Relaxed point defects in Sc2Si2O7 (Fd-3m)

Each is one defect in a periodic cell, named by the atoms that it adds and removes. Nearby atoms may have rearranged, and its site needn't be the most stable one. Unless it was free, the lattice is the bulk crystal's, which may come from another functional.

One interstitial C atom (CO56Sc16Si16, charge +4), loosely relaxed in r2SCAN:
89
Lattice="0 9.2863 0 -9.2863 0 0 0 0 9.2863" pbc="T T T"
Sc -0.023 9.264 0.017
O -1.178 3.502 0.673
O -5.782 8.106 0.675
O -5.374 1.135 1.094
O -8.123 1.162 1.139
O -8.15 3.91 1.093
O -1.61 1.149 1.161
O -3.494 2.898 1.175
O -6.387 5.786 1.169
O -3.497 5.787 1.176
O -0.642 5.802 1.16
O -8.135 7.673 1.161
O -3.482 8.644 1.16
O -1.167 8.118 1.626
O -5.665 3.617 1.791
Si -4.536 2.002 2.214
Si -7.283 4.749 2.213
Sc -2.126 4.726 2.232
Sc -4.55 7.16 2.239
Sc -0.025 2.274 2.32
Si -0.013 7.013 2.325
Sc -7.01 9.255 2.315
Si -2.271 9.274 2.326
C -5.095 4.192 2.774
O -3.415 1.136 3.052
O -8.15 5.87 3.05
O -4.11 3.624 3.347
O -5.668 5.176 3.341
O -5.744 1.656 3.425
O -7.63 3.54 3.422
O -1.127 0.681 3.484
O -1.199 3.475 3.488
O -1.178 6.288 3.461
O -5.809 8.086 3.488
O -2.995 8.108 3.462
O -8.604 8.157 3.484
O -8.095 1.189 3.93
O -3.497 5.793 4.066
Si -9.272 0.012 4.639
Si -6.937 2.348 4.615
Sc -0.029 4.647 4.688
Si -2.312 6.974 4.661
Sc -4.644 9.263 4.689
Sc -2.123 2.212 4.751
Sc -7.073 7.162 4.753
Si -4.535 4.749 4.961
O -5.747 3.542 5.307
O -1.149 8.136 5.324
O -6.252 1.19 5.774
O -3.461 1.163 5.801
O -0.648 1.171 5.793
O -8.096 3.034 5.773
O -3.415 3.913 5.829
O -8.123 5.823 5.801
O -1.612 5.803 5.814
O -5.373 5.871 5.827
O -3.482 7.675 5.814
O -8.114 8.637 5.793
O -1.128 3.479 6.283
O -5.806 8.158 6.282
Si -6.961 0.013 6.951
Si -9.273 2.324 6.951
Sc -4.636 2.276 6.995
Sc -7.011 4.643 6.99
Si -2.272 4.638 6.977
Sc -0.02 6.945 6.986
Si -4.647 7.015 6.976
Sc -2.34 9.263 6.985
O -8.115 1.171 7.613
O -3.483 5.804 7.606
O -5.806 0.681 8.092
O -1.15 1.639 8.114
O -8.605 3.479 8.092
O -2.997 3.502 8.144
O -1.168 5.338 8.132
O -5.784 6.29 8.141
O -7.646 8.137 8.114
O -3.947 8.118 8.132
O -1.168 8.117 8.132
O -5.81 3.476 8.164
O -3.483 1.15 8.576
O -8.136 5.803 8.575
Sc -7.075 2.212 9.087
Sc -4.561 4.735 9.091
Si -0.012 4.638 9.235
Si -4.648 9.272 9.236
Si -2.312 2.303 9.278
Si -6.982 6.972 9.276
Sc -2.309 6.975 9.274

One interstitial C atom (CO56Sc16Si16, charge -1, atomic moments summing to 0.6 μB), loosely relaxed in r2SCAN:
89
Lattice="0 9.2863 0 -9.2863 0 0 0 0 9.2863" pbc="T T T"
Si -6.97 6.999 0.01
Sc -6.843 2.296 0.075
O -1.134 3.515 0.66
O -5.827 8.208 0.694
O -5.222 1.33 1.027
O -1.598 1.183 1.107
O -3.428 3.121 1.099
O -3.456 5.844 1.127
O -8.176 7.641 1.14
O -8.083 1.145 1.192
O -8.111 3.987 1.163
O -0.689 5.823 1.157
O -6.283 5.891 1.189
O -3.49 8.668 1.165
O -5.763 3.621 1.535
O -1.188 8.145 1.636
Si -4.553 2.474 2.229
Si -2.309 0.07 2.305
Si -6.969 4.693 2.317
Sc -2.294 4.686 2.293
Si -0.038 6.977 2.319
Sc -4.564 7.091 2.259
Sc -9.195 2.361 2.373
Sc -7.113 9.05 2.353
O -3.35 1.332 2.896
O -8.141 5.849 3.003
O -5.712 0.605 3.377
C -5.763 1.932 3.448
O -3.857 3.626 3.432
O -1.149 0.71 3.475
O -1.164 3.498 3.463
O -7.747 3.562 3.501
O -5.853 5.227 3.527
O -1.191 6.304 3.475
O -5.835 7.761 3.509
O -8.651 8.137 3.49
O -3.018 8.211 3.501
O -8.169 1.211 3.989
O -3.52 5.9 3.958
Sc -2.403 2.305 4.515
Si -4.641 4.695 4.641
Si -2.336 7.001 4.645
Si -0.012 0.036 4.657
Si -7.004 2.412 4.684
Sc -0.073 4.646 4.688
Sc -6.973 6.803 4.653
Sc -4.688 9.066 4.788
O -1.168 8.15 5.329
O -5.825 3.564 5.424
O -6.311 1.209 5.846
O -3.514 1.152 5.757
O -0.703 1.186 5.817
O -8.146 3.041 5.824
O -3.487 3.989 5.78
O -1.656 5.828 5.79
O -5.328 5.851 5.815
O -3.467 7.648 5.849
O -8.143 8.625 5.818
O -8.191 5.77 5.865
O -1.153 3.529 6.277
O -5.817 8.136 6.326
Sc -4.683 2.368 6.882
Si -6.983 0.036 6.974
Sc -2.312 0.094 6.966
Si -0.006 2.36 6.964
Sc -7.018 4.631 7.025
Si -2.32 4.666 6.95
Sc -9.271 7.039 6.957
Si -4.645 6.977 6.997
O -3.484 5.823 7.647
O -8.144 1.185 7.664
O -5.803 0.707 8.114
O -1.15 1.686 8.108
O -8.606 3.527 8.114
O -5.793 3.495 8.128
O -2.99 3.51 8.086
O -1.163 5.379 8.122
O -7.656 8.148 8.128
O -3.963 8.143 8.15
O -1.158 8.188 8.117
O -5.801 6.304 8.152
O -3.435 1.181 8.557
O -8.117 5.826 8.615
Sc -2.293 6.978 9.245
Si -4.631 0.067 9.272
Sc -0.02 0.103 9.274
Si -2.297 2.375 9.253
Si -9.277 4.665 9.28
Sc -4.65 4.701 9.265

One interstitial C atom (CO56Sc16Si16, charge +3, atomic moments summing to 0.7 μB), loosely relaxed in r2SCAN:
89
Lattice="0 9.2863 0 -9.2863 0 0 0 0 9.2863" pbc="T T T"
Sc -0.016 9.272 0.023
O -1.174 3.503 0.679
O -5.782 8.111 0.679
O -8.122 1.163 1.148
O -5.367 1.153 1.12
O -8.132 3.918 1.119
O -3.432 5.854 1.111
O -1.62 1.158 1.163
O -3.496 2.934 1.174
O -6.351 5.787 1.172
O -0.64 5.8 1.163
O -8.126 7.665 1.163
O -3.485 8.646 1.164
O -1.16 8.126 1.624
O -5.691 3.594 1.787
Sc -2.176 4.717 2.244
Sc -4.563 7.11 2.248
Si -4.587 2.089 2.265
Sc -0.021 2.289 2.319
Si -7.196 4.698 2.265
Si -0.003 6.995 2.321
Sc -6.996 9.261 2.316
Si -2.29 9.282 2.321
C -4.908 4.377 2.587
O -3.441 1.154 3.045
O -8.131 5.844 3.044
O -4.108 3.595 3.37
O -5.691 5.178 3.368
O -1.143 0.682 3.486
O -5.776 1.629 3.456
O -7.656 3.508 3.455
O -1.195 3.479 3.485
O -1.173 6.284 3.46
O -8.603 8.142 3.486
O -5.807 8.09 3.485
O -3 8.112 3.46
O -8.113 1.172 3.947
O -3.496 5.79 4.029
Si -9.283 0.002 4.638
Si -6.953 2.332 4.631
Si -2.319 6.967 4.65
Sc -2.146 2.224 4.737
Sc -0.025 4.646 4.675
Sc -7.061 7.138 4.738
Sc -4.644 9.265 4.676
Si -4.587 4.699 4.874
O -5.778 3.509 5.334
O -1.156 8.13 5.319
O -6.268 1.172 5.792
O -3.47 1.164 5.8
O -0.663 1.166 5.798
O -8.114 3.017 5.791
O -3.442 3.92 5.81
O -8.122 5.815 5.799
O -5.367 5.845 5.81
O -1.62 5.801 5.805
O -3.485 7.666 5.805
O -8.12 8.622 5.798
O -1.144 3.477 6.281
O -5.808 8.142 6.281
Si -6.96 0.003 6.961
Si -9.283 2.325 6.961
Sc -4.636 2.29 6.99
Sc -6.997 4.644 6.985
Si -2.291 4.642 6.968
Sc -0.012 6.943 6.979
Si -4.643 6.995 6.968
Sc -2.344 9.27 6.977
O -8.12 1.166 7.627
O -3.485 5.8 7.605
O -5.808 0.683 8.108
O -1.156 1.644 8.12
O -8.603 3.477 8.108
O -3.002 3.503 8.138
O -1.16 5.34 8.125
O -5.783 6.285 8.137
O -7.641 8.13 8.12
O -3.946 8.125 8.125
O -1.143 8.142 8.108
O -5.807 3.479 8.16
O -3.485 1.158 8.585
O -8.127 5.801 8.585
Sc -7.061 2.224 9.111
Sc -4.571 4.721 9.143
Si -2.319 2.314 9.283
Si -0.004 4.642 9.255
Si -6.971 6.967 9.283
Sc -2.293 6.991 9.254
Si -4.643 9.282 9.255

One interstitial C atom (CO112Sc32Si32), relaxed in r2SCAN:
177
Lattice="-9.2863 0 9.2863 0 9.2863 9.2863 -9.2863 9.2863 0" pbc="T T T"
O -1.625 1.158 1.15
O -8.154 7.576 1.15
O -3.48 3.002 1.157
O -6.265 5.801 1.167
Si -2.317 0.005 2.321
Sc -7.1 8.962 2.309
O -3.477 1.164 2.998
O -8.137 5.782 3.02
O -3.946 3.468 3.479
O -1.152 3.482 3.479
O -5.829 5.222 3.507
O -5.821 7.786 3.5
O -8.63 8.11 3.479
O -10.445 9.972 3.481
O -3.49 5.803 3.943
O -8.169 10.508 3.994
Sc -4.647 0.009 4.645
Sc -2.318 2.319 4.628
Si -4.646 4.621 4.637
Si -2.315 6.948 4.636
Sc -6.97 6.785 4.651
Si -11.615 6.985 4.654
Si -9.286 9.302 4.658
Si -7.046 11.707 4.728
Sc -4.638 8.97 4.779
O -5.799 3.452 5.344
O -10.441 8.129 5.329
O -6.287 1.15 5.802
O -8.127 2.991 5.806
O -3.48 3.966 5.792
O -10.937 5.81 5.803
O -5.341 5.782 5.815
O -1.633 5.8 5.796
O -3.473 7.58 5.831
O -12.761 7.681 5.821
O -8.126 8.604 5.804
O -12.768 10.456 5.794
O -9.979 10.454 5.814
O -6.311 10.504 5.846
O -8.158 12.348 5.839
O -8.176 5.744 5.855
O -5.803 8.109 6.307
O -10.452 12.776 6.276
Sc -4.638 2.338 6.948
Si -9.285 2.328 6.963
Sc -7.011 4.594 7.009
Si -2.315 4.642 6.958
Si -4.65 6.93 6.999
Si -13.923 6.985 6.972
Sc -9.285 6.984 6.963
Si -16.253 9.286 6.969
Sc -11.611 9.303 6.965
Si -6.98 9.302 6.965
Si -9.298 11.622 6.976
O -12.769 5.811 7.644
O -8.132 1.158 7.661
O -3.485 5.791 7.658
O -8.135 10.454 7.657
O -8.604 3.49 8.122
O -5.791 3.477 8.132
O -10.449 5.338 8.127
O -5.806 6.273 8.144
O -13.248 8.13 8.146
O -10.447 8.142 8.124
O -7.652 8.128 8.12
O -3.96 8.115 8.131
O -1.159 8.155 8.124
O -15.087 9.972 8.119
O -5.804 9.971 8.124
O -10.436 10.936 8.115
O -12.275 12.767 8.092
O -8.598 12.775 8.131
O -5.801 12.768 8.118
O -10.442 14.631 8.12
O -8.125 5.809 8.616
O -3.473 10.444 8.588
O -12.734 10.45 8.575
O -8.118 15.085 8.597
Sc -9.299 0.065 9.267
Si -11.61 2.33 9.287
Si -9.284 4.642 9.29
Sc -4.643 4.691 9.259
Sc -11.586 6.947 9.262
Si -6.976 6.984 9.293
Sc -2.322 6.995 9.286
Si -13.918 9.325 9.284
Sc -9.288 9.302 9.29
Si -4.643 9.29 9.281
Sc -16.167 11.569 9.343
Si -11.574 11.626 9.252
Sc -6.951 11.605 9.281
Si -9.28 13.928 9.28
Sc -4.629 13.91 9.28
Si -6.958 16.233 9.279
O -10.447 3.487 9.969
O -5.811 8.144 9.968
O -15.11 8.155 9.989
O -10.414 12.767 9.953
O -14.524 10.586 10.341
O -12.737 5.781 10.416
O -9.966 5.811 10.448
O -8.143 7.681 10.44
O -3.482 8.606 10.447
O -5.32 10.45 10.442
O -10.897 10.451 10.413
O -8.117 10.456 10.446
O -12.706 12.398 10.384
O -8.115 13.252 10.445
O -12.769 15.12 10.447
O -9.981 15.077 10.449
O -8.121 3.956 10.454
O -6.297 5.86 10.465
O -12.783 8.625 10.461
O -17.355 10.387 10.497
O -10.468 8.13 10.926
O -5.801 12.754 10.911
O -15.06 12.872 10.855
O -10.454 17.401 10.924
Si -13.812 11.748 11.49
Sc -11.599 4.619 11.588
Si -6.974 4.69 11.6
Sc -13.866 6.987 11.551
Si -9.294 6.985 11.602
Sc -4.644 6.988 11.609
Si -11.606 9.325 11.596
Sc -6.967 9.295 11.611
Sc -18.51 11.603 11.649
Sc -9.27 11.625 11.603
Si -4.641 11.601 11.605
Si -6.959 13.907 11.611
Sc -11.58 13.978 11.607
Si -9.321 16.216 11.614
O -12.665 10.585 12.203
O -8.129 5.843 12.286
O -15.039 9.968 12.708
C -15.066 11.227 12.744
O -13.176 12.873 12.738
O -10.453 6.286 12.763
O -8.611 8.135 12.769
O -5.809 8.135 12.774
O -12.312 8.155 12.787
O -10.441 9.973 12.765
O -5.801 10.917 12.766
O -7.666 12.739 12.764
O -16.991 12.839 12.783
O -10.454 12.764 12.755
O -15.1 14.625 12.778
O -10.466 15.56 12.771
O -12.29 17.431 12.776
O -8.124 10.437 13.251
O -12.786 15.147 13.261
Sc -11.666 11.571 13.844
Sc -9.314 4.686 13.924
Sc -6.969 6.977 13.934
Si -9.291 9.287 13.931
Si -6.964 11.594 13.929
Si -13.921 13.977 13.938
Sc -9.329 13.882 13.974
O -10.459 8.125 14.612
O -15.104 12.84 14.672
O -12.817 10.389 15.034
O -8.135 8.599 15.099
O -9.983 10.445 15.096
O -12.774 13.243 15.085
O -17.416 15.104 15.094
O -14.607 15.13 15.094
O -10.443 12.776 15.568
O -15.091 17.422 15.574
Sc -13.96 11.604 16.199
Si -11.612 13.929 16.248
Sc -9.287 6.983 16.257
Sc -11.587 9.343 16.254
Sc -16.244 13.969 16.277
O -10.446 10.934 17.41
O -12.292 12.772 17.41
O -15.085 15.572 17.417
O -16.934 17.409 17.422

One interstitial C atom (CO112Sc32Si32, charge -2), relaxed in r2SCAN:
177
Lattice="-9.2863 0 9.2863 0 9.2863 9.2863 -9.2863 9.2863 0" pbc="T T T"
Sc -4.644 4.639 0.003
O -1.727 1.155 1.154
O -3.499 3.017 1.154
O -6.268 5.785 1.154
O -8.131 7.557 1.153
Si -4.645 2.322 2.321
Sc -0.065 2.275 2.274
Sc -7.007 9.23 2.28
O -3.499 1.154 3.017
O -8.131 5.786 3.016
O -3.964 3.481 3.481
O -1.188 3.501 3.5
O -5.804 5.321 3.481
O -8.609 8.105 3.494
O -5.784 8.097 3.5
O -10.465 9.962 3.493
O -3.482 5.802 3.956
O -8.127 10.441 4.053
Sc -4.644 0.003 4.639
Si -4.642 4.643 4.643
Si -11.604 6.966 4.644
Sc -6.968 6.97 4.642
Si -2.322 6.963 4.644
Si -9.28 9.29 4.648
Sc -11.601 11.604 4.644
Si -6.962 11.608 4.652
O -5.804 3.481 5.321
O -10.448 8.123 5.331
O -6.268 1.154 5.785
O -8.13 3.016 5.785
O -3.482 3.956 5.802
O -10.918 5.807 5.807
O -8.129 5.802 5.802
O -5.328 5.802 5.802
O -1.635 5.805 5.805
O -3.48 7.65 5.804
O -12.764 7.652 5.807
O -8.132 8.583 5.822
O -12.768 10.441 5.803
O -9.988 10.438 5.821
O -6.274 10.454 5.835
O -8.117 12.296 5.834
O -5.806 8.124 6.283
O -10.446 12.764 6.283
Si -11.604 4.644 6.966
Sc -6.968 4.643 6.97
Si -2.322 4.644 6.962
Si -13.927 6.966 6.966
Sc -9.284 6.965 6.965
Si -4.64 6.963 6.962
Sc 0 6.953 6.953
Sc -11.606 9.286 6.965
Si -6.965 9.283 6.969
Sc -13.929 11.6 6.971
Si -9.288 11.606 6.969
Sc -4.649 11.61 6.961
Sc -6.961 13.922 6.963
O -8.131 1.153 7.557
O -3.48 5.805 7.65
O -12.764 5.807 7.652
O -8.132 10.439 7.654
O -8.609 3.494 8.105
O -5.784 3.501 8.096
O -10.447 5.331 8.123
O -5.807 6.283 8.124
O -13.24 8.123 8.123
O -10.445 8.126 8.125
O -7.651 8.131 8.131
O -3.972 8.126 8.126
O -1.212 8.07 8.07
O -15.076 9.962 8.104
O -5.817 9.971 8.138
O -10.44 10.919 8.13
O -12.288 12.764 8.124
O -8.6 12.753 8.137
O -5.806 12.765 8.133
O -10.445 14.599 8.125
O -8.132 5.823 8.583
O -12.749 10.438 8.583
O -3.505 10.451 8.588
O -8.12 15.065 8.587
Sc -7.006 2.28 9.229
Si -9.28 4.648 9.29
Sc -11.606 6.965 9.286
Si -6.965 6.969 9.282
Si -13.924 9.29 9.291
Sc -9.286 9.284 9.284
Si -4.649 9.285 9.285
Sc -0.016 9.26 9.261
Si -11.602 11.606 9.282
Sc -6.966 11.605 9.285
Si -2.331 11.601 9.28
Sc -13.952 13.905 9.326
Si -9.286 13.921 9.285
Sc -11.614 16.244 9.289
Si -6.97 16.24 9.281
O -10.465 3.493 9.961
O -15.076 8.104 9.961
O -5.818 8.138 9.971
O -10.433 12.753 9.97
O -8.128 4.054 10.441
O -12.768 5.803 10.441
O -9.988 5.822 10.438
O -8.132 7.654 10.439
O -12.749 8.583 10.438
C -17.502 10.353 10.354
O -14.519 10.443 10.443
O -10.917 10.439 10.439
O -8.126 10.444 10.444
O -5.329 10.448 10.448
O -8.123 13.241 10.447
O -6.274 5.835 10.454
O -3.505 8.588 10.451
O -12.736 12.296 10.453
O -12.772 15.084 10.457
O -9.983 15.066 10.451
O -10.44 8.13 10.919
O -5.811 12.76 10.923
O -10.476 17.381 10.925
O -14.999 12.858 10.954
O -16.715 11.148 11.147
Sc -11.602 4.645 11.605
Si -6.963 4.652 11.608
Sc -13.929 6.971 11.6
Si -9.288 6.969 11.606
Sc -4.649 6.961 11.61
Si -11.602 9.283 11.605
Sc -6.966 9.286 11.605
Si -2.331 9.28 11.601
Si -13.918 11.608 11.608
Sc -9.285 11.605 11.604
Sc -11.608 13.922 11.609
Si -6.963 13.926 11.608
Si -9.29 16.24 11.601
O -8.117 5.835 12.296
O -12.736 10.454 12.296
O -10.447 6.283 12.764
O -12.288 8.124 12.764
O -8.6 8.138 12.753
O -5.806 8.134 12.764
O -10.433 9.971 12.753
O -5.811 10.923 12.76
O -13.213 12.779 12.779
O -10.437 12.765 12.764
O -7.648 12.76 12.76
O -15.077 14.645 12.779
O -10.447 15.557 12.772
O -12.3 17.41 12.772
O -14.999 10.954 12.858
O -16.901 12.86 12.86
O -8.123 10.448 13.241
O -12.761 15.095 13.25
Sc -6.961 6.963 13.922
Sc -13.951 9.325 13.905
Si -9.286 9.285 13.921
Sc -11.609 11.609 13.921
Si -6.963 11.608 13.926
Sc -18.527 13.902 13.902
Si -13.92 13.937 13.936
Sc -9.282 13.926 13.926
O -10.445 8.126 14.598
O -15.077 12.779 14.645
O -8.12 8.587 15.065
O -12.772 10.456 15.085
O -9.983 10.451 15.066
O -12.761 13.249 15.095
O -17.4 15.083 15.084
O -14.607 15.095 15.095
O -10.447 12.772 15.557
O -15.085 17.409 15.557
Sc -11.613 9.291 16.245
Si -6.97 9.281 16.24
Si -9.29 11.601 16.24
O -10.476 10.925 17.381
O -12.3 12.772 17.41
O -15.085 15.557 17.409
O -16.932 17.381 17.381

One interstitial C atom (CO112Sc32Si32, charge +1, atomic moments summing to 0.7 μB), relaxed in r2SCAN:
177
Lattice="-9.2863 0 9.2863 0 9.2863 9.2863 -9.2863 9.2863 0" pbc="T T T"
O -1.615 1.148 1.143
O -3.471 2.996 1.15
O -8.155 7.572 1.145
O -6.261 5.801 1.164
Sc -7.136 8.944 2.29
Si -11.597 9.282 2.318
O -3.467 1.158 2.994
O -8.13 5.78 3.017
O -3.941 3.466 3.471
O -1.143 3.478 3.47
O -5.815 5.239 3.493
O -5.833 7.859 3.513
O -8.633 8.103 3.472
O -10.431 9.967 3.475
O -3.486 5.802 3.94
O -8.133 10.488 3.989
Sc -4.641 0.002 4.642
Sc -2.309 2.314 4.624
Si -4.638 4.614 4.636
Sc -6.964 6.778 4.642
Si -11.614 6.974 4.652
Si -9.284 9.293 4.659
Sc -4.616 8.949 4.815
Si -7.09 11.717 4.771
O -5.796 3.451 5.334
O -10.439 8.121 5.325
O -6.281 1.145 5.8
O -8.124 2.985 5.803
O -3.475 3.962 5.785
O -8.168 5.737 5.847
O -10.932 5.799 5.797
O -5.339 5.78 5.808
O -1.631 5.797 5.789
O -3.468 7.574 5.832
O -12.76 7.665 5.817
O -8.119 8.591 5.797
O -12.762 10.451 5.788
O -9.967 10.452 5.804
O -6.307 10.486 5.81
O -8.172 12.356 5.852
O -5.794 8.103 6.312
O -10.451 12.771 6.27
Sc -4.629 2.335 6.942
Si -9.28 2.321 6.958
Sc -7.012 4.581 7.004
Si -4.646 6.92 7
Si -13.919 6.974 6.968
Sc -9.281 6.977 6.96
Si -16.245 9.279 6.965
Sc -11.612 9.288 6.961
Si -6.981 9.292 6.963
Si -9.3 11.617 6.979
Si -11.594 13.921 6.951
O -12.767 5.8 7.643
O -8.125 10.452 7.644
O -8.127 1.151 7.658
O -3.483 5.781 7.654
O -8.601 3.483 8.118
O -5.785 3.474 8.134
O -10.445 5.329 8.123
O -5.802 6.266 8.141
O -13.246 8.12 8.143
O -10.443 8.131 8.122
O -7.647 8.121 8.117
O -3.953 8.106 8.128
O -1.155 8.152 8.119
O -15.082 9.968 8.12
O -5.797 9.967 8.111
O -10.426 10.926 8.106
O -12.265 12.759 8.075
O -8.592 12.771 8.13
O -5.792 12.764 8.109
O -10.436 14.627 8.114
O -8.119 5.799 8.611
O -12.724 10.445 8.569
O -3.466 10.435 8.579
O -8.11 15.082 8.595
Sc -9.294 0.062 9.247
Sc -4.627 4.712 9.224
Si -11.553 11.62 9.231
Si -9.278 4.639 9.288
Sc -11.588 6.942 9.266
Si -6.973 6.974 9.293
Sc -2.324 7.005 9.286
Si -13.905 9.317 9.279
Sc -9.283 9.289 9.291
Si -4.64 9.282 9.276
Sc -16.17 11.56 9.324
Sc -6.946 11.599 9.274
Si -9.272 13.921 9.272
O -10.398 12.76 9.943
O -10.438 3.475 9.962
O -5.806 8.132 9.965
O -15.115 8.161 9.994
O -14.495 10.596 10.336
O -12.744 5.776 10.422
O -9.965 5.8 10.446
O -8.137 7.664 10.439
O -3.475 8.606 10.44
O -10.891 10.446 10.404
O -8.109 10.45 10.441
O -5.315 10.443 10.433
O -12.673 12.423 10.352
O -8.107 13.248 10.44
O -12.763 15.12 10.442
O -9.976 15.067 10.448
O -8.111 3.945 10.457
O -6.285 5.834 10.458
O -12.783 8.615 10.461
O -17.352 10.381 10.488
O -10.464 8.121 10.924
O -15.055 12.831 10.886
O -5.793 12.752 10.907
O -10.45 17.393 10.917
Si -13.743 11.764 11.422
Sc -11.595 4.609 11.579
Si -6.969 4.681 11.605
Sc -13.893 6.948 11.577
Si -9.29 6.974 11.598
Sc -4.638 6.979 11.609
Si -11.6 9.317 11.584
Sc -6.961 9.286 11.604
Sc -18.528 11.597 11.622
Sc -9.262 11.619 11.598
Si -4.634 11.595 11.6
Si -6.958 13.9 11.603
Sc -11.541 13.993 11.584
Si -9.322 16.206 11.611
O -12.66 10.595 12.175
O -8.13 5.823 12.289
O -14.987 10.043 12.657
C -15.068 11.235 12.746
O -13.206 12.831 12.734
O -10.452 6.283 12.759
O -8.605 8.123 12.767
O -5.803 8.128 12.769
O -12.315 8.161 12.793
O -10.442 9.968 12.761
O -5.795 10.908 12.76
O -7.655 12.737 12.761
O -16.97 12.809 12.786
O -10.455 12.76 12.75
O -15.097 14.624 12.775
O -10.463 15.552 12.766
O -12.286 17.419 12.77
O -8.121 10.432 13.245
O -12.781 15.122 13.251
Sc -11.647 11.563 13.849
Sc -9.338 4.703 13.926
Si -11.596 6.947 13.916
Sc -6.967 6.974 13.932
Si -9.286 9.279 13.924
Si -6.958 11.589 13.923
Si -13.927 13.967 13.933
Sc -9.327 13.87 13.975
O -10.456 8.12 14.61
O -15.108 12.81 14.65
O -12.81 10.383 15.031
O -8.132 8.595 15.097
O -9.979 10.437 15.092
O -12.777 13.232 15.075
O -17.414 15.1 15.093
O -14.61 15.11 15.096
O -10.44 12.769 15.565
O -15.089 17.409 15.57
Sc -13.938 11.598 16.212
Si -11.609 13.925 16.243
Sc -9.285 6.98 16.253
Sc -11.567 9.347 16.253
Sc -16.244 13.987 16.299
O -10.44 10.922 17.405
O -12.285 12.76 17.401
O -15.081 15.569 17.417
O -16.931 17.406 17.42
Si -11.604 11.606 18.569
Sc -13.906 13.899 18.562
Si -16.238 16.233 18.561

One interstitial P atom (O56PSc16Si16, charge -3), loosely relaxed in r2SCAN:
89
Lattice="0 9.2863 0 -9.2863 0 0 0 0 9.2863" pbc="T T T"
Sc -9.262 0.028 0.019
Si -0.057 4.658 0.034
Si -6.98 7.045 0.049
Sc -2.365 7.08 0.065
Sc -6.906 2.481 0.177
O -1.25 3.528 0.642
O -5.827 8.266 0.664
O -5.927 4.106 0.9
O -1.58 1.111 1.031
O -5.216 1.265 0.999
O -8.151 1.135 1.135
O -3.517 3.048 1.09
O -3.563 5.856 1.104
O -0.762 5.851 1.144
O -8.251 7.71 1.105
O -3.483 8.663 1.169
O -8.293 4.066 1.273
O -6.428 6.225 1.409
O -1.214 8.121 1.654
Sc -2.427 4.595 2.214
Si -6.934 4.818 2.174
Si -2.241 0.054 2.304
Sc -4.697 7.008 2.331
Si -0.032 6.994 2.31
Sc -6.801 0.177 2.374
Si -4.469 2.182 2.351
Sc -9.098 2.375 2.493
P -6.445 2.842 2.831
O -3.067 1.408 2.855
O -8.19 5.779 3.043
O -5.19 0.921 3.371
O -1.293 3.553 3.377
O -1.022 0.67 3.458
O -3.9 3.513 3.494
O -5.783 5.384 3.508
O -1.233 6.35 3.455
O -8.631 8.051 3.519
O -3.025 8.235 3.515
O -5.902 7.991 3.551
O -3.515 5.872 3.96
O -8.019 1.013 4.063
O -8.358 3.386 4.097
Sc -2.271 2.336 4.587
Sc -0.231 4.831 4.578
Sc -7.054 6.852 4.599
Si -2.357 7.019 4.636
Si -4.626 4.658 4.654
Si -9.248 9.234 4.655
Si -7.098 2.363 4.815
Sc -4.701 9.055 4.823
O -1.188 8.158 5.334
O -5.77 3.499 5.378
O -3.423 1.107 5.719
O -6.239 1.095 5.769
O -0.624 1.172 5.8
O -3.413 3.966 5.764
O -1.664 5.851 5.798
O -3.481 7.622 5.847
O -8.135 8.528 5.842
O -8.177 5.725 5.857
O -5.321 5.772 5.863
O -7.878 2.859 6.218
O -1.053 3.517 6.259
O -5.826 8.05 6.342
Sc -2.211 0.054 6.916
Sc -4.687 2.218 6.854
Si -2.269 4.641 6.923
Si -9.234 2.305 7.039
Sc -6.963 4.587 7.023
Si -4.645 6.926 7.014
Si -6.973 9.251 6.985
Sc -9.23 6.919 7.071
O -3.44 5.797 7.614
O -8.174 1.036 7.706
O -5.762 0.649 8.039
O -5.731 3.376 7.982
O -2.942 3.454 8.043
O -1.166 1.655 8.07
O -1.127 5.336 8.09
O -7.631 8.07 8.113
O -1.162 8.124 8.123
O -5.77 6.259 8.229
O -3.948 8.092 8.156
O -8.617 3.46 8.262
O -3.439 1.146 8.521
O -8.113 5.8 8.661
Sc -4.46 4.583 9.048
Si -4.628 0.032 9.227
Si -2.297 2.312 9.246
